Relaxed structures from a DFT study of Si substituting for Al at the coincidence interface of RuAl(110) with Si-terminated 3C-SiC(111)

They can include metastable forms and reference structures, such as a clean host or a free molecule. Learned potentials proposed many of the starting structures, and made any amorphous part.

A periodic cell (Al77C80Ru78Si81), relaxed in r2SCAN with the first 66 atoms held:
316
Lattice="-8.9482 8.4365 0 -5.9655 -12.6547 0 -0.5415 -0.1772 22.9711" pbc="T T T"
Si -8.289 -10.577 20.204
Si -5.266 -9.76 20.234
Si -10.53 -8.459 20.198
Si -4.512 -6.818 20.2
Si -12.781 -6.377 20.186
Si -9.772 -5.571 20.23
Si -6.78 -4.674 20.187
Si -14.988 -4.277 20.176
Si -3.815 -3.89 20.176
Si -11.979 -3.455 20.225
Si -9.026 -2.583 20.207
Si -6.049 -1.75 20.206
Si -3.044 -0.958 20.249
Si -11.249 -0.465 20.199
Si -8.294 0.38 20.213
Si -5.274 1.254 20.211
Si -10.504 2.497 20.154
Si -7.533 3.328 20.23
Si -9.776 5.386 20.202
Si -7.515 -7.658 20.253
C -7.003 -9.369 20.807
C -9.242 -7.257 20.842
C -3.278 -5.556 20.793
C -11.516 -5.171 20.834
C -8.513 -4.281 20.769
C -5.529 -3.414 20.829
C -2.553 -2.675 20.818
C -10.742 -2.168 20.755
C -12.961 -0.067 20.777
C -10.011 0.809 20.804
C -7.011 1.589 20.839
C -9.258 3.713 20.79
C -6.299 4.602 20.774
C -8.579 6.693 20.828
C -6.235 -6.356 20.936
C -13.73 -3.068 20.883
C -7.768 -1.312 20.882
C -4.812 -0.457 20.858
C -1.851 0.372 20.894
C -4.04 2.533 20.858
Ru -6.372 -0.106 22.499
Ru -6.388 -4.475 22.636
Ru -15.377 -4.432 22.608
Ru -3.488 -0.151 22.619
Ru -9.481 -8.559 22.699
Ru -6.478 -8.618 22.744
Ru -3.326 -4.41 22.695
Ru -9.369 -4.341 22.678
Ru -9.439 -0.077 22.74
Al -11.008 1.851 22.734
Al -10.937 -6.439 22.801
Ru -12.351 -4.352 22.76
Al -4.968 -2.362 22.795
Al -2.024 -2.256 22.817
Al -10.909 -2.214 22.808
Al -7.884 -2.237 22.832
Al -7.847 1.945 22.787
Ru -6.439 4.141 22.818
Al -7.944 6.161 22.79
Al -7.885 -10.7 22.891
Al -7.975 -6.51 22.857
Al -4.991 -6.472 22.894
Al -13.923 -2.303 22.874
Ru -12.575 -0.149 22.872
Al -4.851 2.02 22.853
Ru -9.382 3.953 22.886
Al -7.366 -4.182 1.832
Al -4.386 -4.201 1.838
Ru -5.877 -2.083 1.836
Ru -8.897 2.184 1.821
Ru -8.882 6.324 1.836
Ru -5.901 -10.543 1.91
Al -10.318 -8.409 1.906
Al -7.412 -8.407 1.864
Ru -11.856 -6.301 1.898
Ru -8.895 -6.268 1.891
Ru -5.914 -6.3 1.932
Al -13.356 -4.2 1.901
Al -10.399 -4.167 1.911
Ru -11.868 -2.056 1.89
Ru -8.866 -2.083 1.86
Ru -2.931 -2.061 1.864
Al -10.328 0.023 1.907
Al -7.372 0.03 1.86
Al -4.418 0.022 1.851
Al -1.393 0.003 1.889
Ru -11.863 2.107 1.905
Ru -5.876 2.13 1.854
Ru -2.892 2.099 1.906
Al -4.472 -8.418 1.986
Al -10.452 4.258 1.957
Al -7.347 4.251 1.989
Al -7.364 -10.538 4.034
Ru -8.859 -8.42 3.99
Ru -5.918 -8.419 4.022
Al -10.366 -6.3 4.011
Al -7.394 -6.295 4.014
Al -4.4 -6.308 4.04
Ru -14.838 -4.207 3.997
Ru -11.872 -4.193 4
Ru -8.868 -4.181 3.97
Ru -5.88 -4.185 3.964
Ru -2.94 -4.191 4.011
Al -13.353 -2.079 4.034
Al -10.371 -2.073 4
Al -7.378 -2.075 3.984
Al -4.392 -2.077 4.005
Al -1.419 -2.089 4
Ru -11.855 0.036 4.02
Ru -8.87 0.041 3.978
Ru -5.891 0.024 3.96
Ru -2.903 0.016 3.988
Al -10.364 2.141 4.015
Al -7.405 2.14 3.979
Al -4.4 2.127 4.005
Ru -8.895 4.243 4.002
Ru -5.874 4.239 3.998
Al -7.398 6.342 3.996
Al -10.359 -8.415 6.078
Al -7.373 -8.421 6.112
Al -4.405 -8.398 6.115
Ru -11.876 -6.294 6.106
Ru -8.859 -6.299 6.107
Ru -5.898 -6.301 6.145
Al -13.365 -4.184 6.109
Al -10.364 -4.186 6.054
Al -7.375 -4.185 6.057
Al -4.4 -4.194 6.128
Ru -11.857 -2.063 6.144
Ru -8.882 -2.073 6.1
Ru -5.883 -2.094 6.102
Al -10.362 0.042 6.105
Al -7.384 0.027 6.079
Al -4.393 0.012 6.068
Al -1.407 0.015 6.114
Ru -5.913 2.129 6.085
Ru -2.896 2.109 6.107
Ru -8.882 2.153 6.145
Al -10.374 4.247 6.118
Al -7.389 4.243 6.069
Ru -8.876 6.345 6.146
Ru -5.881 -10.522 6.166
Ru -2.887 -2.094 6.154
Ru -11.849 2.159 6.16
Ru -8.879 -4.193 8.13
Al -4.429 2.134 8.103
Al -7.386 -10.538 8.239
Ru -8.863 -8.426 8.168
Al -10.343 -6.308 8.16
Ru -14.844 -4.219 8.249
Ru -11.833 -4.187 8.169
Ru -5.904 -4.246 8.239
Al -7.381 -2.085 8.157
Al -4.389 -2.113 8.209
Al -10.377 -2.04 8.232
Ru -5.857 0.003 8.159
Ru -2.92 -0.022 8.239
Ru -11.865 0.101 8.245
Ru -8.867 0.058 8.203
Al -7.357 2.136 8.245
Ru -8.853 4.27 8.233
Ru -5.916 4.267 8.158
Ru -5.883 -8.377 8.253
Al -7.402 -6.318 8.276
Al -4.409 -6.294 8.278
Ru -2.905 -4.178 8.325
Al -13.31 -2.062 8.282
Al -1.403 -2.087 8.332
Al -10.346 2.164 8.322
Al -7.384 6.383 8.289
Al -10.39 -8.404 10.113
Si -4.486 -4.185 10.104
Al -7.423 -8.483 10.2
Al -7.547 -4.175 10.19
Al -13.237 -4.109 10.187
Al -10.304 -4.085 10.189
Al -7.261 0.026 10.193
Al -10.393 0.1 10.233
Al -10.195 4.223 10.242
Al -7.329 4.266 10.209
Al -4.406 -8.41 10.283
Ru -5.918 -2.165 10.277
Ru -8.843 -2.034 10.288
Al -4.433 -0.134 10.276
Al -1.475 0.053 10.255
Ru -5.71 2.092 10.329
Ru -2.991 2.099 10.326
Ru -5.871 -10.521 10.36
Ru -11.795 -6.29 10.359
Ru -9.003 -6.308 10.381
Ru -11.797 -2.041 10.455
Ru -8.754 2.075 10.535
Ru -11.97 2.302 10.651
Ru -6.011 -6.171 10.766
Ru -8.817 6.544 10.786
Ru -2.905 -2.348 10.855
Si -10.406 2.403 12.528
Si -8.31 -10.543 12.596
Si -5.375 -9.767 12.58
Si -7.622 -7.573 12.64
Si -4.524 -6.827 12.606
Si -12.744 -6.393 12.558
Si -9.756 -5.523 12.577
Si -15.015 -4.204 12.625
Si -3.873 -3.797 12.63
Si -12.006 -3.3 12.614
Si -9.045 -2.542 12.617
Si -6.075 -1.656 12.578
Si -11.325 -0.589 12.633
Si -5.361 1.322 12.625
Si -7.624 3.24 12.615
Si -10.582 -8.504 12.678
Si -6.797 -4.632 12.676
Si -3.129 -0.787 12.702
Si -8.34 0.477 12.651
Si -9.819 5.428 12.672
C -3.294 -5.513 13.126
C -6.302 -6.358 13.197
C -11.52 -5.067 13.191
C -2.601 -2.533 13.21
C -8.533 6.712 13.176
C -7.085 -9.274 13.276
C -9.337 -7.216 13.305
C -8.533 -4.244 13.283
C -5.563 -3.375 13.284
C -13.762 -2.99 13.3
C -7.799 -1.253 13.265
C -4.847 -0.392 13.29
C -13.05 -0.075 13.265
C -1.83 0.416 13.284
C -10.086 0.739 13.303
C -4.071 2.503 13.347
C -9.328 3.754 13.3
C -6.361 4.567 13.254
C -10.738 -2.176 13.402
C -7.068 1.645 13.386
Si -3.306 -5.541 15.102
Si -11.526 -5.095 15.121
Si -8.546 6.702 15.134
Si -7.069 -9.298 15.166
Si -9.304 -7.213 15.187
Si -6.296 -6.372 15.152
Si -8.541 -4.249 15.166
Si -5.565 -3.395 15.164
Si -13.769 -2.989 15.171
Si -2.606 -2.555 15.159
Si -10.767 -2.159 15.227
Si -7.801 -1.28 15.164
Si -4.832 -0.421 15.176
Si -13.031 -0.059 15.155
Si -1.836 0.404 15.175
Si -10.05 0.774 15.174
Si -7.058 1.653 15.22
Si -4.067 2.503 15.211
Si -9.309 3.749 15.169
Si -6.327 4.587 15.153
C -5.043 -5.109 15.733
C -11.049 4.181 15.749
C -6.555 -10.996 15.793
C -8.784 -8.89 15.832
C -5.805 -8.056 15.79
C -11.045 -6.788 15.773
C -8.03 -5.952 15.778
C -13.271 -4.695 15.759
C -10.274 -3.863 15.816
C -7.29 -2.985 15.79
C -4.319 -2.13 15.783
C -12.518 -1.739 15.808
C -1.336 -1.312 15.758
C -9.522 -0.892 15.827
C -6.551 -0.037 15.833
C -3.561 0.804 15.823
C -11.786 1.217 15.764
C -8.809 2.06 15.801
C -5.807 2.918 15.822
C -8.059 5.014 15.773
Si -6.549 -10.999 17.683
Si -8.78 -8.888 17.713
Si -5.794 -8.066 17.696
Si -11.035 -6.793 17.674
Si -8.028 -5.958 17.687
Si -5.046 -5.118 17.65
Si -13.263 -4.692 17.664
Si -10.273 -3.856 17.703
Si -7.289 -2.992 17.68
Si -4.313 -2.15 17.684
Si -12.508 -1.738 17.693
Si -1.333 -1.322 17.678
Si -9.523 -0.887 17.695
Si -6.547 -0.035 17.709
Si -3.561 0.803 17.706
Si -11.772 1.21 17.663
Si -8.788 2.056 17.683
Si -5.8 2.922 17.696
Si -11.037 4.168 17.659
Si -8.048 5.004 17.677
C -8.278 -10.594 18.324
C -5.288 -9.768 18.32
C -10.518 -8.472 18.303
C -7.512 -7.632 18.34
C -4.551 -6.798 18.299
C -12.778 -6.379 18.292
C -9.77 -5.552 18.319
C -6.772 -4.696 18.286
C -15.008 -4.266 18.288
C -3.817 -3.848 18.276
C -12.018 -3.443 18.311
C -9.01 -2.583 18.313
C -6.039 -1.732 18.32
C -3.065 -0.899 18.335
C -11.257 -0.472 18.29
C -8.279 0.37 18.323
C -5.287 1.231 18.327
C -10.527 2.475 18.271
C -7.536 3.31 18.312
C -9.782 5.421 18.288

A periodic cell (Al77C80Ru78Si81), relaxed in r2SCAN with the first 66 atoms held:
316
Lattice="-8.9482 8.4365 0 -5.9655 -12.6547 0 -0.5415 -0.1772 22.9711" pbc="T T T"
Si -8.289 -10.577 20.204
Si -5.266 -9.76 20.234
Si -10.53 -8.459 20.198
Si -4.512 -6.818 20.2
Si -12.781 -6.377 20.186
Si -9.772 -5.571 20.23
Si -6.78 -4.674 20.187
Si -14.988 -4.277 20.176
Si -3.815 -3.89 20.176
Si -11.979 -3.455 20.225
Si -9.026 -2.583 20.207
Si -6.049 -1.75 20.206
Si -3.044 -0.958 20.249
Si -11.249 -0.465 20.199
Si -8.294 0.38 20.213
Si -5.274 1.254 20.211
Si -10.504 2.497 20.154
Si -7.533 3.328 20.23
Si -9.776 5.386 20.202
Si -7.515 -7.658 20.253
C -7.003 -9.369 20.807
C -9.242 -7.257 20.842
C -3.278 -5.556 20.793
C -11.516 -5.171 20.834
C -8.513 -4.281 20.769
C -5.529 -3.414 20.829
C -2.553 -2.675 20.818
C -10.742 -2.168 20.755
C -12.961 -0.067 20.777
C -10.011 0.809 20.804
C -7.011 1.589 20.839
C -9.258 3.713 20.79
C -6.299 4.602 20.774
C -8.579 6.693 20.828
C -6.235 -6.356 20.936
C -13.73 -3.068 20.883
C -7.768 -1.312 20.882
C -4.812 -0.457 20.858
C -1.851 0.372 20.894
C -4.04 2.533 20.858
Ru -6.372 -0.106 22.499
Ru -6.388 -4.475 22.636
Ru -15.377 -4.432 22.608
Ru -3.488 -0.151 22.619
Ru -9.481 -8.559 22.699
Ru -6.478 -8.618 22.744
Ru -3.326 -4.41 22.695
Ru -9.369 -4.341 22.678
Ru -9.439 -0.077 22.74
Al -11.008 1.851 22.734
Al -10.937 -6.439 22.801
Ru -12.351 -4.352 22.76
Al -4.968 -2.362 22.795
Al -2.024 -2.256 22.817
Al -10.909 -2.214 22.808
Al -7.884 -2.237 22.832
Al -7.847 1.945 22.787
Ru -6.439 4.141 22.818
Al -7.944 6.161 22.79
Al -7.885 -10.7 22.891
Al -7.975 -6.51 22.857
Al -4.991 -6.472 22.894
Al -13.923 -2.303 22.874
Ru -12.575 -0.149 22.872
Al -4.851 2.02 22.853
Ru -9.382 3.953 22.886
Al -7.368 -4.182 1.829
Al -4.389 -4.202 1.836
Ru -5.88 -2.083 1.836
Al -4.421 0.022 1.85
Ru -8.9 2.184 1.821
Ru -8.885 6.323 1.836
Ru -5.904 -10.544 1.91
Al -10.32 -8.409 1.906
Al -7.414 -8.408 1.865
Ru -11.859 -6.301 1.897
Ru -8.897 -6.268 1.89
Ru -5.917 -6.301 1.931
Al -13.36 -4.2 1.899
Al -10.403 -4.167 1.911
Ru -11.872 -2.056 1.889
Ru -8.868 -2.083 1.859
Ru -2.933 -2.061 1.863
Al -10.331 0.022 1.906
Al -7.375 0.031 1.86
Al -1.397 0.003 1.889
Ru -11.866 2.106 1.905
Ru -5.878 2.13 1.855
Ru -2.895 2.099 1.905
Al -4.477 -8.418 1.987
Al -10.454 4.257 1.954
Al -7.35 4.25 1.989
Al -7.372 -10.538 4.032
Ru -8.864 -8.42 3.991
Ru -5.925 -8.42 4.025
Al -10.371 -6.3 4.01
Al -7.398 -6.296 4.017
Al -4.407 -6.309 4.04
Ru -14.845 -4.208 3.996
Ru -11.881 -4.194 3.997
Ru -8.872 -4.182 3.966
Ru -5.888 -4.185 3.961
Ru -2.945 -4.194 4.005
Al -13.361 -2.08 4.035
Al -10.378 -2.074 3.991
Al -7.383 -2.074 3.982
Al -4.397 -2.077 4.003
Al -1.429 -2.09 3.998
Ru -11.862 0.035 4.019
Ru -8.877 0.041 3.977
Ru -5.897 0.025 3.959
Ru -2.911 0.016 3.986
Al -10.37 2.14 4.015
Al -7.411 2.14 3.979
Al -4.404 2.128 4.006
Ru -8.902 4.242 4
Ru -5.879 4.239 3.997
Al -7.406 6.341 3.997
Al -10.365 -4.189 6.047
Al -10.367 -8.414 6.08
Al -7.384 -8.422 6.119
Al -4.414 -8.408 6.12
Ru -11.881 -6.289 6.102
Ru -8.868 -6.302 6.109
Ru -5.903 -6.308 6.149
Al -13.377 -4.187 6.112
Al -7.386 -4.187 6.051
Al -4.406 -4.196 6.112
Ru -11.859 -2.07 6.138
Ru -8.896 -2.073 6.09
Ru -5.889 -2.091 6.097
Al -10.374 0.041 6.106
Al -7.393 0.029 6.075
Al -4.402 0.016 6.067
Al -1.421 0.015 6.11
Ru -5.923 2.133 6.084
Ru -2.903 2.111 6.113
Ru -8.892 2.152 6.145
Al -10.388 4.244 6.115
Al -7.401 4.248 6.064
Ru -8.895 6.345 6.142
Ru -5.898 -10.527 6.166
Ru -2.899 -2.089 6.154
Ru -11.862 2.149 6.156
Ru -8.891 -4.196 8.131
Al -7.406 -2.081 8.127
Al -4.44 2.133 8.106
Ru -8.883 -8.43 8.178
Al -10.361 -6.306 8.16
Ru -11.852 -4.179 8.181
Ru -5.931 -4.239 8.192
Al -13.332 -2.054 8.247
Al -4.398 -2.128 8.233
Al -10.378 -2.045 8.24
Ru -5.869 0.006 8.152
Ru -2.933 -0.019 8.237
Ru -8.88 0.057 8.201
Al -7.368 2.137 8.244
Ru -8.867 4.265 8.231
Ru -5.934 4.269 8.156
Al -7.393 -10.548 8.262
Ru -5.9 -8.386 8.264
Al -7.419 -6.329 8.278
Al -4.419 -6.297 8.298
Ru -14.847 -4.231 8.274
Ru -2.902 -4.186 8.277
Al -1.421 -2.088 8.34
Ru -11.876 0.084 8.252
Al -10.362 2.151 8.322
Al -7.402 6.374 8.251
Al -10.434 -8.365 10.111
Si -13.252 -4.098 10.075
Al -7.43 -8.515 10.204
Al -7.505 -4.207 10.177
Al -4.513 -4.207 10.16
Al -10.274 -4.087 10.2
Al -10.397 0.061 10.237
Al -7.282 0.059 10.187
Al -10.258 4.21 10.224
Al -7.352 4.292 10.205
Al -4.423 -8.457 10.29
Ru -11.871 -6.215 10.335
Ru -5.984 -2.111 10.256
Ru -8.824 -2.043 10.3
Al -4.451 -0.127 10.274
Al -1.542 0.063 10.271
Ru -5.718 2.109 10.331
Ru -5.848 -10.599 10.371
Ru -9.043 -6.295 10.376
Ru -11.843 -2.133 10.445
Ru -3.023 2.123 10.353
Ru -8.773 2.092 10.533
Ru -11.966 2.2 10.637
Ru -6.081 -6.302 10.82
Ru -8.806 6.653 10.789
Ru -2.88 -2.304 10.86
Si -10.401 2.405 12.526
Si -8.298 -10.541 12.608
Si -5.367 -9.775 12.587
Si -4.505 -6.831 12.604
Si -12.728 -6.396 12.566
Si -9.747 -5.513 12.577
Si -15.011 -4.196 12.629
Si -12.001 -3.308 12.613
Si -9.042 -2.541 12.626
Si -6.073 -1.659 12.576
Si -11.318 -0.585 12.639
Si -5.356 1.324 12.625
Si -7.614 3.242 12.607
Si -10.564 -8.515 12.669
Si -7.586 -7.584 12.654
Si -6.786 -4.631 12.675
Si -3.851 -3.783 12.652
Si -3.123 -0.777 12.709
Si -8.336 0.476 12.653
Si -9.808 5.443 12.653
C -3.278 -5.51 13.133
C -6.282 -6.353 13.202
C -11.509 -5.068 13.191
C -2.586 -2.519 13.216
C -6.344 4.564 13.249
C -8.518 6.716 13.174
C -7.07 -9.28 13.289
C -9.316 -7.216 13.281
C -8.523 -4.244 13.285
C -5.555 -3.372 13.289
C -13.752 -2.994 13.304
C -7.795 -1.253 13.272
C -4.845 -0.39 13.29
C -13.042 -0.079 13.272
C -1.823 0.421 13.295
C -10.079 0.741 13.307
C -9.319 3.765 13.288
C -10.735 -2.177 13.402
C -7.063 1.647 13.383
C -4.062 2.5 13.352
Si -3.299 -5.541 15.104
Si -11.518 -5.094 15.122
Si -6.318 4.587 15.149
Si -8.538 6.705 15.133
Si -7.06 -9.3 15.174
Si -9.293 -7.212 15.177
Si -6.286 -6.372 15.153
Si -8.534 -4.249 15.168
Si -5.56 -3.395 15.168
Si -13.76 -2.989 15.174
Si -2.596 -2.55 15.162
Si -10.762 -2.158 15.228
Si -7.797 -1.28 15.167
Si -4.829 -0.42 15.177
Si -13.024 -0.06 15.159
Si -1.829 0.406 15.182
Si -10.045 0.776 15.177
Si -7.054 1.655 15.218
Si -4.061 2.502 15.213
Si -9.303 3.754 15.161
C -5.036 -5.108 15.735
C -11.042 4.183 15.748
C -6.547 -10.996 15.799
C -8.778 -8.889 15.83
C -5.799 -8.055 15.793
C -11.035 -6.788 15.766
C -8.022 -5.953 15.775
C -13.263 -4.695 15.761
C -10.268 -3.862 15.817
C -7.285 -2.984 15.793
C -4.313 -2.128 15.783
C -12.512 -1.74 15.813
C -1.327 -1.309 15.761
C -9.518 -0.891 15.83
C -6.547 -0.036 15.833
C -3.557 0.803 15.826
C -11.78 1.217 15.767
C -8.805 2.064 15.798
C -5.802 2.918 15.822
C -8.051 5.016 15.769
Si -6.544 -10.999 17.686
Si -8.777 -8.887 17.712
Si -5.79 -8.065 17.698
Si -11.029 -6.794 17.671
Si -8.024 -5.959 17.686
Si -5.042 -5.117 17.651
Si -13.258 -4.692 17.665
Si -10.269 -3.856 17.704
Si -7.286 -2.992 17.682
Si -4.31 -2.149 17.684
Si -12.504 -1.738 17.695
Si -1.328 -1.322 17.68
Si -9.52 -0.886 17.696
Si -6.544 -0.034 17.709
Si -3.558 0.803 17.708
Si -11.769 1.21 17.664
Si -8.785 2.058 17.681
Si -5.797 2.923 17.695
Si -11.033 4.169 17.658
Si -8.043 5.005 17.674
C -8.275 -10.594 18.324
C -5.285 -9.768 18.321
C -10.515 -8.472 18.302
C -7.509 -7.633 18.34
C -4.548 -6.797 18.3
C -12.774 -6.379 18.291
C -9.767 -5.552 18.318
C -6.77 -4.696 18.286
C -15.004 -4.266 18.29
C -3.814 -3.847 18.276
C -12.015 -3.443 18.312
C -9.007 -2.583 18.314
C -6.036 -1.731 18.321
C -3.062 -0.899 18.336
C -11.254 -0.471 18.292
C -8.276 0.371 18.323
C -5.285 1.231 18.328
C -10.524 2.475 18.27
C -7.533 3.31 18.311
C -9.778 5.422 18.288
